Relaxed surfaces of YNaBr4 (P2/c)

Miller indices refer to the conventional cell with roughly a = 6.6 Å, b = 8.4 Å, c = 7.1 Å, beta = 91.0°. A slab's termination, or an adsorbate's site, needn't be the most stable one. Unless it was free, the lattice is the bulk crystal's, which may come from another functional.

A (111) slab (24 Br, 6 Na and 6 Y atoms), relaxed in r2SCAN:
36
Lattice="9.6116 0 0 4.469 9.5536 0 0 0 27.2666" pbc="T T F"
Br 7.788 1.423 7.744
Br 3.972 1.362 7.883
Br 5.15 7.935 8.29
Na 7.954 8.172 8.902
Br 7.605 4.941 9.094
Br 10.801 7.417 9.145
Y 5.795 2.859 9.183
Y 12.867 9.133 9.728
Na 10.433 4.534 9.842
Br 3.789 4.422 10.212
Br 10.33 1.545 10.698
Br 6.437 1.215 11.274
Br 7.741 8.303 11.916
Br 3.816 8.026 12.291
Br 10.257 5.247 12.66
Na 3.534 5.086 13.031
Y 1.288 0.403 13.206
Br 6.391 4.721 13.451
Br 3.22 2.228 13.815
Y 8.323 6.546 14.06
Na 6.077 1.863 14.235
Br 8.966 1.702 14.607
Br 10.265 8.476 14.975
Br 6.34 8.2 15.351
Br 3.174 5.734 15.993
Br 8.893 5.404 16.568
Br 5.823 2.527 17.055
Na 8.79 2.415 17.425
Y 10.825 7.369 17.539
Y 3.816 4.09 18.083
Br 12.891 9.086 18.122
Br 2.007 2.008 18.173
Na 6.127 8.331 18.365
Br 8.931 8.568 18.977
Br 5.64 5.587 19.383
Br 11.436 5.526 19.523
